Relaxed structures from a DFT study of Nb on Mo's site beside a vacancy of S in free-standing monolayer 2H-MoS2

They can include metastable forms and reference structures, such as a clean host or a free molecule. Learned potentials proposed many of the starting structures, and made any amorphous part.

A slab (Mo35NbS71, charge +2, net moment 1 μB), relaxed in r2SCAN+rVV10:
107
Lattice="19.0338 0 0 -9.5169 16.4837 0 0 0 19" pbc="T T F"
S 0 1.88 7.934
S 3.197 1.859 7.909
S 15.837 1.858 7.908
S -1.623 4.598 7.901
S 1.623 4.597 7.902
S 0 7.33 7.949
S -7.912 15.525 7.902
S 7.912 15.525 7.902
S 6.354 1.842 7.969
S 9.517 1.839 7.98
S 12.68 1.842 7.968
S 4.773 4.591 7.972
S 7.935 4.585 7.986
S 11.098 4.585 7.986
S 14.26 4.591 7.971
S -3.183 7.332 7.965
S 3.183 7.332 7.966
S 6.35 7.327 7.986
S 9.517 7.326 7.993
S 12.684 7.327 7.985
S -4.757 10.066 7.978
S -1.587 10.071 7.967
S 1.586 10.071 7.967
S 4.757 10.066 7.978
S 7.931 10.064 7.986
S 11.102 10.064 7.986
S -6.333 12.798 7.97
S -3.167 12.814 7.968
S 0 12.818 7.968
S 3.167 12.814 7.967
S 6.333 12.798 7.969
S 9.517 12.806 7.977
S -4.742 15.567 7.954
S -1.58 15.569 7.967
S 1.579 15.569 7.967
S 4.741 15.567 7.953
Nb 0.001 0.005 9.43
Mo -1.6 2.777 9.42
Mo 1.599 2.776 9.421
Mo 3.163 0.019 9.469
Mo 6.349 0.004 9.514
Mo 9.517 0.002 9.526
Mo 12.684 0.005 9.513
Mo 15.87 0.019 9.467
Mo 4.754 2.752 9.514
Mo 7.929 2.751 9.534
Mo 11.105 2.75 9.534
Mo 14.28 2.752 9.512
Mo -3.171 5.498 9.514
Mo 0 5.464 9.466
Mo 3.171 5.498 9.515
Mo 6.347 5.497 9.538
Mo 9.517 5.497 9.545
Mo 12.686 5.497 9.538
Mo -4.756 8.24 9.534
Mo -1.587 8.234 9.513
Mo 1.587 8.234 9.514
Mo 4.756 8.24 9.534
Mo 7.928 8.24 9.545
Mo 11.105 8.24 9.545
Mo -6.341 10.98 9.533
Mo -3.167 10.985 9.525
Mo 0 10.985 9.52
Mo 3.167 10.985 9.525
Mo 6.341 10.98 9.533
Mo 9.517 10.991 9.536
Mo -7.913 13.725 9.512
Mo -4.755 13.738 9.514
Mo -1.586 13.735 9.52
Mo 1.586 13.735 9.52
Mo 4.756 13.738 9.513
Mo 7.913 13.726 9.511
S 3.102 1.841 11.016
S 15.932 1.841 11.015
S -1.556 4.53 11.022
S 1.555 4.53 11.023
S 0 7.287 11.048
S -7.93 15.6 11.036
S -4.777 15.588 11.046
S 4.777 15.588 11.045
S 7.93 15.6 11.035
S 6.332 1.83 11.073
S 9.517 1.829 11.085
S 12.703 1.83 11.072
S 4.748 4.577 11.073
S 7.928 4.576 11.095
S 11.106 4.576 11.094
S 14.285 4.576 11.072
S -3.161 7.319 11.076
S 3.16 7.319 11.076
S 6.338 7.326 11.095
S 9.517 7.327 11.099
S 12.696 7.326 11.094
S -4.749 10.072 11.085
S -1.58 10.063 11.073
S 1.58 10.063 11.073
S 4.749 10.072 11.085
S 7.928 10.077 11.091
S 11.106 10.076 11.091
S -6.336 12.824 11.07
S -3.171 12.824 11.073
S 0 12.818 11.073
S 3.171 12.824 11.073
S 6.335 12.824 11.07
S 9.517 12.834 11.065
S -1.59 15.568 11.074
S 1.59 15.568 11.073

A slab (Mo35NbS71, charge +2, net moment 3 μB), relaxed in r2SCAN+rVV10:
107
Lattice="19.0338 0 0 -9.5169 16.4837 0 0 0 19" pbc="T T F"
S -0.003 1.881 7.934
S 3.196 1.859 7.913
S 15.836 1.853 7.907
S -1.622 4.6 7.899
S 1.623 4.593 7.904
S -0.003 7.33 7.949
S -7.912 15.522 7.908
S 7.913 15.526 7.906
S 6.353 1.838 7.967
S 9.513 1.838 7.977
S 12.68 1.843 7.966
S 4.769 4.589 7.97
S 7.935 4.586 7.983
S 11.098 4.582 7.983
S 14.258 4.59 7.968
S -3.183 7.33 7.963
S 3.183 7.332 7.965
S 6.349 7.324 7.982
S 9.513 7.326 7.989
S 12.685 7.329 7.981
S -4.76 10.067 7.976
S -1.586 10.074 7.966
S 1.587 10.07 7.965
S 4.754 10.067 7.977
S 7.933 10.066 7.984
S 11.103 10.063 7.984
S -6.33 12.8 7.967
S -3.167 12.813 7.968
S -0.003 12.819 7.968
S 3.168 12.817 7.967
S 6.331 12.795 7.965
S 9.513 12.808 7.978
S -4.745 15.567 7.953
S -1.579 15.571 7.967
S 1.58 15.567 7.966
S 4.737 15.566 7.951
Nb -0.001 0.011 9.437
Mo -1.603 2.783 9.42
Mo 1.598 2.774 9.428
Mo 3.162 0.021 9.474
Mo 6.345 0.002 9.517
Mo 9.521 0 9.528
Mo 12.684 0.009 9.516
Mo 15.865 0.016 9.471
Mo 11.099 2.747 9.534
Mo 4.759 2.751 9.516
Mo 7.928 2.754 9.535
Mo 14.282 2.75 9.513
Mo 0.002 5.462 9.468
Mo 3.17 5.5 9.516
Mo 6.342 5.494 9.538
Mo 9.52 5.494 9.544
Mo 12.686 5.501 9.537
Mo 15.859 5.495 9.514
Mo -4.754 8.238 9.534
Mo -1.589 8.238 9.515
Mo 1.583 8.232 9.515
Mo 4.76 8.238 9.534
Mo 7.926 8.242 9.544
Mo 11.102 8.238 9.544
Mo -3.171 10.983 9.527
Mo 0.004 10.983 9.522
Mo 3.166 10.989 9.527
Mo 6.339 10.979 9.534
Mo 9.519 10.99 9.538
Mo 12.69 10.984 9.534
Mo -7.908 13.719 9.517
Mo -4.754 13.738 9.517
Mo -1.587 13.74 9.523
Mo 1.582 13.734 9.523
Mo 4.759 13.738 9.517
Mo 7.905 13.72 9.516
S 3.106 1.844 11.024
S 15.931 1.84 11.021
S -1.556 4.532 11.028
S 1.556 4.529 11.031
S -7.929 15.594 11.042
S 7.929 15.601 11.043
S 6.333 1.828 11.079
S 9.514 1.83 11.089
S 12.703 1.833 11.077
S 4.747 4.577 11.079
S 7.929 4.578 11.097
S 11.106 4.574 11.096
S 14.282 4.576 11.077
S -3.162 7.316 11.08
S -0.003 7.288 11.051
S 3.162 7.32 11.08
S 6.339 7.323 11.098
S 9.514 7.326 11.101
S 12.696 7.327 11.097
S -4.753 10.071 11.089
S -1.58 10.064 11.078
S 1.581 10.06 11.079
S 4.747 10.071 11.089
S 7.929 10.076 11.095
S 11.106 10.072 11.096
S -6.332 12.823 11.08
S -3.171 12.821 11.078
S -0.003 12.818 11.079
S 3.173 12.826 11.078
S 6.333 12.819 11.08
S 9.512 12.833 11.072
S -4.779 15.588 11.053
S -1.589 15.571 11.079
S 1.591 15.567 11.079
S 4.773 15.588 11.052

A slab (Mo35NbS71, charge +1, net moment 2 μB), relaxed in r2SCAN+rVV10:
107
Lattice="19.0338 0 0 -9.5169 16.4837 0 0 0 19" pbc="T T F"
S 0 1.881 7.933
S 3.197 1.859 7.91
S 15.837 1.859 7.909
S -1.622 4.597 7.903
S 1.622 4.597 7.903
S 0 7.33 7.95
S -7.911 15.525 7.901
S 7.911 15.525 7.9
S 6.354 1.842 7.966
S 9.517 1.839 7.977
S 12.679 1.842 7.966
S 4.773 4.591 7.97
S 7.935 4.585 7.983
S 11.098 4.585 7.983
S 14.261 4.591 7.969
S -3.182 7.332 7.964
S 3.182 7.332 7.965
S 6.349 7.328 7.983
S 9.517 7.326 7.99
S 12.684 7.328 7.983
S -4.756 10.067 7.977
S -1.586 10.072 7.966
S 1.586 10.072 7.966
S 4.756 10.067 7.977
S 7.931 10.065 7.984
S 11.103 10.065 7.984
S -6.332 12.799 7.967
S -3.167 12.815 7.967
S 0 12.819 7.968
S 3.166 12.815 7.967
S 6.332 12.799 7.967
S 9.517 12.806 7.975
S -4.741 15.566 7.952
S -1.58 15.569 7.966
S 1.579 15.569 7.966
S 4.741 15.566 7.952
Nb 0 0.006 9.428
Mo -1.599 2.777 9.423
Mo 1.599 2.777 9.424
Mo 3.164 0.021 9.469
Mo 6.349 0.005 9.515
Mo 9.517 0.002 9.526
Mo 12.685 0.005 9.514
Mo 15.87 0.02 9.469
Mo 4.755 2.753 9.513
Mo 7.929 2.751 9.534
Mo 11.104 2.751 9.533
Mo 14.278 2.753 9.512
Mo -3.171 5.498 9.514
Mo 0 5.464 9.468
Mo 3.171 5.498 9.515
Mo 6.347 5.497 9.537
Mo 9.517 5.496 9.544
Mo 12.687 5.497 9.537
Mo -4.756 8.24 9.534
Mo -1.587 8.234 9.515
Mo 1.587 8.234 9.515
Mo 4.756 8.24 9.534
Mo 7.929 8.241 9.544
Mo 11.105 8.241 9.543
Mo -6.34 10.981 9.533
Mo -3.168 10.985 9.527
Mo 0 10.985 9.522
Mo 3.167 10.986 9.527
Mo 6.34 10.981 9.533
Mo 9.517 10.989 9.535
Mo -7.913 13.725 9.512
Mo -4.756 13.738 9.515
Mo -1.586 13.736 9.522
Mo 1.586 13.736 9.522
Mo 4.756 13.738 9.515
Mo 7.913 13.725 9.511
S 3.105 1.843 11.02
S 15.929 1.843 11.019
S -1.557 4.531 11.028
S 1.557 4.531 11.028
S -7.93 15.601 11.038
S -4.777 15.589 11.048
S 4.777 15.589 11.047
S 7.93 15.601 11.037
S 6.332 1.831 11.076
S 9.517 1.83 11.086
S 12.702 1.831 11.075
S 4.749 4.577 11.076
S 7.928 4.577 11.096
S 11.106 4.577 11.095
S 14.284 4.576 11.075
S -3.162 7.318 11.079
S 0 7.288 11.05
S 3.161 7.319 11.079
S 6.339 7.326 11.096
S 9.517 7.327 11.1
S 12.695 7.326 11.095
S -4.749 10.071 11.087
S -1.581 10.063 11.077
S 1.581 10.063 11.077
S 4.749 10.072 11.087
S 7.928 10.076 11.093
S 11.106 10.076 11.093
S -6.336 12.824 11.074
S -3.172 12.824 11.076
S 0 12.819 11.077
S 3.172 12.824 11.076
S 6.336 12.824 11.073
S 9.517 12.833 11.067
S -1.59 15.569 11.076
S 1.59 15.569 11.076

A slab (Mo35NbS71, charge +1), relaxed in r2SCAN+rVV10:
107
Lattice="19.0338 0 0 -9.5169 16.4837 0 0 0 19" pbc="T T F"
S 3.235 1.862 7.912
S 15.798 1.861 7.917
S -1.65 4.624 7.915
S 1.648 4.624 7.912
S -7.888 15.478 7.885
S 7.886 15.479 7.888
S 6.37 1.842 7.97
S 9.518 1.837 7.987
S 12.665 1.842 7.974
S 4.787 4.6 7.982
S 7.94 4.588 7.993
S 11.094 4.588 7.995
S 14.246 4.599 7.987
S -3.19 7.342 7.978
S -0.001 7.323 7.968
S 3.189 7.343 7.975
S 6.354 7.332 7.993
S 9.517 7.327 8
S 12.68 7.331 7.996
S -4.757 10.065 7.987
S -1.587 10.07 7.979
S 1.586 10.07 7.978
S 4.757 10.067 7.987
S 7.929 10.06 7.993
S 11.104 10.06 7.993
S -6.327 12.783 7.969
S -3.168 12.813 7.976
S 0 12.817 7.979
S 3.168 12.814 7.978
S 6.327 12.784 7.97
S 9.516 12.784 7.981
S -4.74 15.562 7.957
S -1.579 15.567 7.974
S 1.58 15.567 7.976
S 4.74 15.563 7.961
S -0.002 1.865 8.213
Mo 1.684 2.826 9.44
Mo 17.349 2.827 9.444
Nb 9.517 16.345 9.424
Mo 3.167 0.023 9.471
Mo 6.35 0.006 9.522
Mo 9.517 0 9.537
Mo 12.683 0.006 9.526
Mo 15.866 0.024 9.475
Mo 4.781 2.753 9.523
Mo 7.936 2.752 9.544
Mo 11.097 2.752 9.546
Mo 14.252 2.753 9.528
Mo -3.186 5.517 9.536
Mo 0 5.456 9.488
Mo 3.185 5.517 9.532
Mo 6.356 5.503 9.549
Mo -1.591 8.234 9.531
Mo 1.591 8.234 9.529
Mo 4.761 8.243 9.547
Mo 14.272 8.243 9.549
Mo -6.338 10.977 9.545
Mo -3.17 10.985 9.539
Mo 0 10.983 9.535
Mo 3.169 10.985 9.539
Mo 6.338 10.977 9.545
Mo 9.517 10.975 9.547
Mo -7.909 13.702 9.519
Mo -4.76 13.73 9.523
Mo -1.587 13.736 9.533
Mo 1.586 13.736 9.534
Mo 4.759 13.731 9.526
Mo 7.909 13.703 9.52
Mo 9.516 5.497 9.556
Mo 12.677 5.503 9.553
Mo 7.931 8.241 9.556
Mo 11.102 8.241 9.557
S 3.142 1.844 11.039
S 15.892 1.844 11.045
S 6.347 1.829 11.089
S 9.516 1.827 11.1
S 12.685 1.829 11.094
S -1.582 4.556 11.059
S 1.583 4.555 11.056
S 4.765 4.581 11.088
S 7.932 4.577 11.109
S 11.099 4.578 11.111
S 14.268 4.582 11.093
S -3.171 7.333 11.101
S 0 7.284 11.064
S 3.171 7.332 11.098
S 6.344 7.329 11.111
S 9.516 7.327 11.115
S 12.688 7.33 11.113
S -4.751 10.074 11.104
S -1.582 10.064 11.092
S 1.581 10.064 11.091
S 4.75 10.073 11.104
S 7.928 10.073 11.109
S 11.105 10.074 11.109
S -6.334 12.813 11.091
S -3.175 12.825 11.088
S -0.001 12.818 11.089
S 3.174 12.824 11.09
S 6.335 12.813 11.092
S 9.517 12.82 11.079
S -7.916 15.569 11.058
S -4.781 15.589 11.053
S -1.592 15.568 11.088
S 1.59 15.568 11.09
S 4.781 15.588 11.057
S 7.918 15.569 11.06

A slab (Mo35NbS71, charge +1, net moment 4 μB), relaxed in r2SCAN+rVV10:
107
Lattice="19.0338 0 0 -9.5169 16.4837 0 0 0 19" pbc="T T F"
S 3.255 1.824 7.895
S 15.774 1.808 7.877
S 1.607 4.628 7.911
S -1.602 4.662 7.884
S -7.905 15.518 7.93
S 7.91 15.53 7.942
S 6.375 1.83 7.98
S 9.513 1.831 7.991
S 12.655 1.832 7.972
S -0.007 1.885 7.978
S 4.78 4.593 7.974
S 7.939 4.586 7.996
S 11.089 4.584 7.993
S 14.245 4.595 7.961
S 3.189 7.346 7.977
S 6.352 7.333 8.003
S 9.513 7.333 8.007
S 12.678 7.339 7.996
S -3.19 7.352 7.971
S 0.001 7.364 7.96
S -4.762 10.077 7.998
S -1.587 10.083 7.99
S 1.589 10.08 7.992
S 4.759 10.074 8
S 7.932 10.073 8.012
S 11.1 10.071 8.01
S -6.335 12.802 7.997
S -3.163 12.811 7.993
S -0.001 12.817 7.993
S 3.165 12.81 7.994
S 6.339 12.8 7.996
S 9.516 12.809 8.005
S 4.72 15.544 7.968
S -4.729 15.551 7.974
S -1.573 15.56 7.987
S 1.573 15.558 7.987
Mo 1.691 2.734 9.393
Mo 17.328 2.786 9.352
Nb 0.04 0.005 9.474
Mo 3.183 0.013 9.494
Mo 9.518 -0.001 9.549
Mo 12.675 0.002 9.532
Mo 4.773 2.746 9.517
Mo 11.094 2.747 9.546
Mo 14.267 2.745 9.502
Mo 7.936 2.75 9.55
Mo 0 5.512 9.478
Mo 3.171 5.501 9.511
Mo 6.349 5.494 9.549
Mo 12.682 5.499 9.541
Mo 15.856 5.5 9.498
Mo -4.76 8.247 9.549
Mo -1.591 8.243 9.532
Mo 1.59 8.239 9.535
Mo -7.919 13.723 9.548
Mo -4.748 13.731 9.544
Mo 4.754 13.73 9.543
Mo 7.918 13.736 9.546
Mo -3.158 16.48 9.535
Mo 6.316 16.482 9.488
Mo 9.516 5.499 9.559
Mo 4.759 8.245 9.554
Mo 7.93 8.244 9.567
Mo 11.099 8.241 9.565
Mo -6.341 10.985 9.562
Mo -3.171 10.984 9.554
Mo 0.001 10.988 9.551
Mo 3.17 10.986 9.556
Mo 6.338 10.983 9.563
Mo 9.519 10.991 9.567
Mo -1.583 13.733 9.551
Mo 1.582 13.73 9.55
S 3.14 1.83 11.048
S 15.909 1.834 11.023
S -1.564 4.522 11.001
S 1.562 4.509 11.008
S 6.34 1.83 11.091
S 9.517 1.83 11.108
S 12.699 1.837 11.083
S 4.746 4.574 11.079
S 7.93 4.578 11.112
S 11.106 4.577 11.107
S 14.284 4.573 11.068
S -3.168 7.307 11.084
S -0.002 7.307 11.071
S 3.165 7.31 11.093
S 6.339 7.321 11.114
S 9.515 7.326 11.123
S 12.694 7.322 11.11
S -4.753 10.069 11.115
S -1.583 10.063 11.104
S 1.583 10.061 11.105
S 4.751 10.069 11.118
S 7.928 10.076 11.123
S 11.106 10.073 11.123
S -6.333 12.823 11.107
S -3.168 12.819 11.108
S 0 12.817 11.11
S 3.171 12.821 11.108
S 6.338 12.824 11.107
S 9.516 12.834 11.105
S -7.908 15.599 11.08
S -4.762 15.58 11.075
S -1.585 15.568 11.104
S 1.588 15.568 11.102
S 4.756 15.578 11.074
S 7.923 15.614 11.062

A slab (Mo35NbS71, net moment 1 μB), relaxed in r2SCAN+rVV10:
107
Lattice="19.0338 0 0 -9.5169 16.4837 0 0 0 19" pbc="T T F"
S -0.003 1.865 7.933
S 3.187 1.853 7.922
S 15.846 1.853 7.927
S -1.617 4.583 7.915
S 1.615 4.583 7.911
S -7.917 15.535 7.908
S 7.915 15.534 7.909
S 6.349 1.838 7.967
S 9.518 1.835 7.977
S 12.686 1.838 7.973
S 4.766 4.585 7.969
S 7.933 4.582 7.978
S 11.102 4.582 7.98
S 14.267 4.585 7.975
S -3.18 7.326 7.968
S -0.001 7.324 7.955
S 3.179 7.328 7.964
S 6.347 7.328 7.976
S 9.517 7.327 7.981
S 12.686 7.327 7.979
S -4.759 10.07 7.975
S -1.588 10.071 7.967
S 1.587 10.072 7.967
S 4.758 10.071 7.974
S 7.93 10.072 7.978
S 11.103 10.072 7.979
S -6.343 12.81 7.968
S -3.172 12.818 7.968
S 0 12.819 7.969
S 3.172 12.819 7.97
S 6.341 12.81 7.969
S 9.516 12.815 7.977
S -4.752 15.567 7.957
S -1.583 15.569 7.968
S 1.585 15.569 7.971
S 4.752 15.569 7.962
Mo -1.592 2.768 9.446
Mo 1.591 2.767 9.439
Mo 3.163 0.021 9.486
Mo 6.344 0.003 9.519
Mo 9.517 0 9.528
Mo 12.689 0.003 9.524
Mo 15.871 0.022 9.491
Mo 4.754 2.75 9.518
Mo 7.929 2.749 9.531
Mo 11.105 2.75 9.534
Mo 14.28 2.751 9.524
Mo -3.168 5.494 9.522
Mo 0 5.461 9.48
Mo 3.168 5.494 9.517
Mo 6.344 5.496 9.531
Mo 9.517 5.495 9.536
Mo 12.689 5.497 9.535
Mo -4.757 8.24 9.532
Mo -1.587 8.234 9.518
Mo 1.586 8.234 9.516
Mo 4.756 8.24 9.529
Mo 7.929 8.243 9.535
Mo 11.104 8.243 9.536
Mo -6.341 10.987 9.531
Mo -3.171 10.987 9.526
Mo 0 10.985 9.523
Mo 3.17 10.987 9.526
Mo 6.34 10.987 9.532
Mo 9.517 10.988 9.534
Mo -7.924 13.731 9.523
Mo -4.761 13.737 9.52
Mo -1.587 13.736 9.524
Mo 1.586 13.736 9.525
Mo 4.76 13.738 9.523
Mo 7.923 13.73 9.523
Nb 9.516 16.478 9.459
S 3.107 1.839 11.034
S 15.927 1.84 11.04
S -1.556 4.531 11.043
S 1.558 4.53 11.038
S 6.333 1.83 11.079
S 9.516 1.83 11.087
S 12.699 1.83 11.083
S 4.75 4.577 11.076
S 7.928 4.578 11.089
S 11.104 4.579 11.092
S 14.283 4.578 11.082
S -3.163 7.32 11.081
S 0 7.29 11.056
S 3.163 7.319 11.078
S 6.34 7.327 11.088
S 9.516 7.328 11.091
S 12.692 7.328 11.091
S -4.753 10.073 11.087
S -1.583 10.065 11.078
S 1.582 10.064 11.077
S 4.752 10.072 11.086
S 7.928 10.076 11.09
S 11.105 10.077 11.09
S -6.341 12.824 11.082
S -3.175 12.823 11.079
S -0.001 12.818 11.079
S 3.173 12.823 11.08
S 6.341 12.823 11.084
S 9.517 12.828 11.078
S -7.927 15.597 11.065
S -4.777 15.584 11.061
S -1.592 15.568 11.079
S 1.589 15.567 11.081
S 4.777 15.584 11.065
S 7.93 15.595 11.068

A slab (Mo35NbS71, net moment 3 μB), relaxed in r2SCAN+rVV10:
107
Lattice="19.0338 0 0 -9.5169 16.4837 0 0 0 19" pbc="T T F"
S 3.25 1.825 7.89
S 15.783 1.824 7.888
S -1.607 4.638 7.897
S 1.608 4.636 7.898
S -7.911 15.525 7.928
S 7.913 15.525 7.927
S 6.375 1.83 7.969
S 9.516 1.831 7.984
S 12.658 1.83 7.967
S 0 1.88 7.959
S 4.78 4.592 7.966
S 7.939 4.584 7.988
S 11.094 4.585 7.987
S 14.254 4.593 7.964
S 3.185 7.349 7.969
S 6.352 7.334 7.992
S 9.517 7.332 8
S 12.681 7.335 7.991
S -3.185 7.35 7.968
S 0.001 7.355 7.96
S -4.76 10.076 7.992
S -1.587 10.081 7.982
S 1.587 10.081 7.982
S 4.76 10.075 7.993
S 7.933 10.073 8.002
S 11.101 10.074 8.001
S -6.335 12.803 7.986
S -3.164 12.813 7.984
S 0 12.817 7.985
S 3.164 12.812 7.983
S 6.335 12.803 7.986
S 9.517 12.813 7.998
S -4.729 15.551 7.964
S -1.574 15.56 7.978
S 1.574 15.56 7.977
S 4.729 15.55 7.963
Mo 1.677 2.753 9.377
Mo 17.355 2.754 9.374
Nb 0 0.027 9.464
Mo 3.182 0.009 9.482
Mo 15.852 0.009 9.48
Mo 4.773 2.744 9.505
Mo 7.935 2.748 9.539
Mo 11.098 2.748 9.538
Mo 14.26 2.744 9.503
Mo -3.172 5.504 9.501
Mo 0 5.495 9.474
Mo 3.172 5.503 9.502
Mo 6.35 5.497 9.538
Mo 9.517 5.497 9.55
Mo 12.684 5.497 9.537
Mo -4.758 8.245 9.543
Mo -1.59 8.244 9.527
Mo 1.59 8.244 9.527
Mo 4.758 8.244 9.544
Mo -3.168 10.988 9.545
Mo 0 10.988 9.542
Mo 3.168 10.988 9.545
Mo -7.913 13.73 9.537
Mo -4.75 13.733 9.534
Mo -1.583 13.734 9.54
Mo 1.583 13.734 9.54
Mo 4.75 13.732 9.533
Mo 7.913 13.73 9.537
Mo -3.158 16.482 9.525
Mo 0 16.481 9.538
Mo 3.158 16.482 9.524
Mo 7.93 8.244 9.556
Mo 11.103 8.244 9.556
Mo -6.341 10.986 9.552
Mo 6.341 10.986 9.552
Mo 9.517 10.993 9.557
S 3.131 1.833 11.028
S 15.903 1.834 11.025
S -1.568 4.516 11
S 1.567 4.516 11.002
S 6.339 1.83 11.081
S 9.517 1.829 11.096
S 12.695 1.83 11.079
S 4.746 4.572 11.067
S 7.928 4.577 11.1
S 11.106 4.577 11.099
S 14.287 4.572 11.065
S -3.164 7.313 11.082
S 0 7.301 11.061
S 3.164 7.312 11.083
S 6.339 7.322 11.103
S 9.517 7.326 11.111
S 12.695 7.321 11.102
S -4.751 10.07 11.104
S -1.583 10.065 11.096
S 1.583 10.065 11.096
S 4.751 10.07 11.105
S 7.928 10.076 11.112
S 11.106 10.076 11.112
S -6.333 12.825 11.097
S -3.169 12.822 11.098
S 0 12.819 11.098
S 3.169 12.822 11.097
S 6.333 12.825 11.097
S 9.517 12.838 11.092
S -7.919 15.608 11.059
S -4.764 15.582 11.063
S -1.586 15.568 11.093
S 1.587 15.568 11.092
S 4.764 15.582 11.061
S 7.918 15.608 11.058

A slab (Mo35NbS71, charge +1, net moment 2 μB), relaxed in HSE06:
107
Lattice="18.902 0 0 -9.451 16.3696 0 0 0 19" pbc="T T F"
S 0.001 1.884 7.928
S 3.177 1.853 7.919
S 15.726 1.853 7.915
S -1.612 4.563 7.911
S 1.613 4.562 7.913
S -7.856 15.416 7.918
S 7.858 15.417 7.916
S 6.311 1.831 7.972
S 9.45 1.828 7.98
S 12.589 1.83 7.968
S 4.74 4.56 7.977
S 7.88 4.554 7.987
S 11.021 4.555 7.985
S 14.162 4.561 7.973
S -3.159 7.281 7.97
S 0 7.276 7.959
S 3.16 7.28 7.972
S 6.305 7.277 7.987
S 9.451 7.277 7.993
S 12.597 7.277 7.985
S -4.722 9.996 7.981
S -1.575 10.002 7.971
S 1.575 10.001 7.971
S 4.722 9.995 7.982
S 7.876 9.995 7.987
S 11.026 9.996 7.987
S -6.275 12.706 7.967
S -3.142 12.728 7.971
S 0 12.731 7.972
S 3.142 12.728 7.97
S 6.276 12.705 7.966
S 9.452 12.723 7.988
S -4.708 15.464 7.958
S -1.568 15.463 7.969
S 1.567 15.463 7.968
S 4.707 15.463 7.954
Nb 0 0.039 9.43
Mo 1.596 2.759 9.432
Mo 17.306 2.758 9.428
Mo 3.143 0.026 9.473
Mo 6.307 0.006 9.513
Mo 9.451 0.003 9.523
Mo 12.595 0.006 9.51
Mo 15.758 0.026 9.469
Mo 4.726 2.736 9.515
Mo 7.876 2.734 9.531
Mo 11.026 2.734 9.529
Mo 14.176 2.736 9.51
Mo 0 5.423 9.473
Mo -3.15 5.46 9.513
Mo 3.15 5.461 9.516
Mo 6.304 5.46 9.536
Mo 9.451 5.459 9.54
Mo 12.598 5.46 9.533
Mo -4.724 8.181 9.53
Mo -1.576 8.177 9.514
Mo 1.576 8.178 9.515
Mo 4.724 8.181 9.532
Mo 7.874 8.185 9.54
Mo 11.029 8.185 9.539
Mo -6.297 10.905 9.53
Mo -3.145 10.911 9.524
Mo 0 10.91 9.52
Mo 3.145 10.911 9.524
Mo 6.297 10.905 9.53
Mo 9.451 10.915 9.533
Mo -7.831 13.618 9.512
Mo -4.72 13.646 9.513
Mo -1.573 13.644 9.519
Mo 1.573 13.644 9.518
Mo 4.72 13.646 9.511
Mo 7.831 13.618 9.511
S 3.094 1.832 11.02
S 15.807 1.832 11.016
S -1.551 4.503 11.025
S 1.55 4.505 11.027
S 0 7.238 11.043
S -7.871 15.489 11.024
S -4.74 15.483 11.042
S 4.74 15.483 11.039
S 7.87 15.49 11.022
S 6.293 1.819 11.069
S 9.452 1.819 11.076
S 12.61 1.819 11.065
S 4.72 4.548 11.071
S 7.876 4.546 11.086
S 11.028 4.546 11.084
S 14.182 4.547 11.067
S -3.141 7.269 11.071
S 3.141 7.27 11.072
S 6.296 7.275 11.087
S 9.451 7.276 11.089
S 12.606 7.275 11.085
S -4.715 10 11.077
S -1.57 9.994 11.068
S 1.57 9.995 11.068
S 4.716 10.001 11.077
S 7.873 10.006 11.084
S 11.029 10.005 11.084
S -6.277 12.728 11.071
S -3.146 12.737 11.067
S 0 12.732 11.067
S 3.147 12.738 11.066
S 6.277 12.729 11.07
S 9.45 12.748 11.052
S -1.576 15.463 11.068
S 1.578 15.464 11.067

A slab (Mo35NbS71, charge +1), relaxed in HSE06:
107
Lattice="18.902 0 0 -9.451 16.3696 0 0 0 19" pbc="T T F"
S 3.216 1.852 7.923
S 15.685 1.852 7.924
S -1.643 4.585 7.921
S 1.642 4.585 7.92
S -7.834 15.371 7.892
S 7.833 15.372 7.893
S 6.328 1.83 7.979
S 9.451 1.825 7.994
S 12.575 1.83 7.98
S 4.756 4.568 7.992
S 7.886 4.557 8.002
S 11.016 4.557 8.003
S 14.146 4.568 7.993
S -3.169 7.292 7.983
S 0 7.267 7.975
S 3.168 7.292 7.982
S 6.311 7.281 8.003
S 9.451 7.277 8.01
S 12.591 7.281 8.004
S -4.725 9.996 7.994
S -1.576 9.999 7.984
S 1.576 9.999 7.984
S 4.725 9.997 7.994
S 7.875 9.991 8.002
S 11.027 9.991 8.002
S -6.284 12.696 7.977
S -3.146 12.725 7.982
S 0 12.727 7.984
S 3.147 12.725 7.983
S 6.284 12.696 7.977
S 9.451 12.697 7.99
S -4.71 15.457 7.967
S -1.569 15.459 7.981
S 1.569 15.46 7.981
S 4.71 15.458 7.968
S -0.001 1.846 8.207
Mo 1.677 2.803 9.443
Mo 17.225 2.803 9.444
Nb 9.452 16.222 9.432
Mo 3.145 0.027 9.476
Mo 6.307 0.006 9.523
Mo 9.451 -0.001 9.535
Mo 12.595 0.006 9.524
Mo 15.757 0.028 9.477
Mo 4.751 2.735 9.525
Mo 7.882 2.733 9.545
Mo 11.02 2.733 9.546
Mo 14.151 2.735 9.527
Mo 0 5.412 9.489
Mo -3.165 5.479 9.533
Mo 3.164 5.479 9.531
Mo -4.728 8.187 9.548
Mo -1.58 8.176 9.528
Mo 1.579 8.176 9.528
Mo 4.728 8.187 9.547
Mo -6.293 10.902 9.545
Mo -3.147 10.909 9.537
Mo 0 10.906 9.532
Mo 3.147 10.909 9.537
Mo 6.293 10.902 9.545
Mo 9.451 10.9 9.548
Mo -7.852 13.607 9.52
Mo -4.726 13.636 9.523
Mo -1.575 13.64 9.53
Mo 1.575 13.64 9.531
Mo 4.726 13.636 9.524
Mo 7.853 13.608 9.52
Mo 6.313 5.465 9.551
Mo 9.451 5.46 9.557
Mo 12.589 5.466 9.552
Mo 7.876 8.185 9.557
Mo 11.025 8.185 9.558
S 3.13 1.831 11.036
S 15.772 1.831 11.038
S -1.577 4.526 11.048
S 1.577 4.525 11.047
S -4.747 15.48 11.046
S 4.747 15.48 11.047
S 6.306 1.815 11.083
S 9.451 1.813 11.092
S 12.595 1.815 11.084
S 7.878 4.546 11.103
S 11.023 4.546 11.104
S 4.733 4.551 11.082
S 14.168 4.552 11.084
S 0 7.232 11.053
S -3.148 7.283 11.091
S 3.148 7.282 11.089
S 6.3 7.28 11.104
S 9.451 7.277 11.108
S 12.601 7.28 11.105
S -4.717 10.005 11.095
S -1.57 9.994 11.081
S 1.57 9.993 11.081
S 4.717 10.004 11.094
S 7.872 10.005 11.101
S 11.03 10.005 11.101
S -6.288 12.725 11.084
S -3.152 12.736 11.078
S 0 12.729 11.078
S 3.152 12.736 11.079
S 6.288 12.725 11.084
S 9.451 12.731 11.071
S -7.858 15.456 11.058
S -1.58 15.459 11.078
S 1.579 15.459 11.079
S 7.86 15.457 11.058
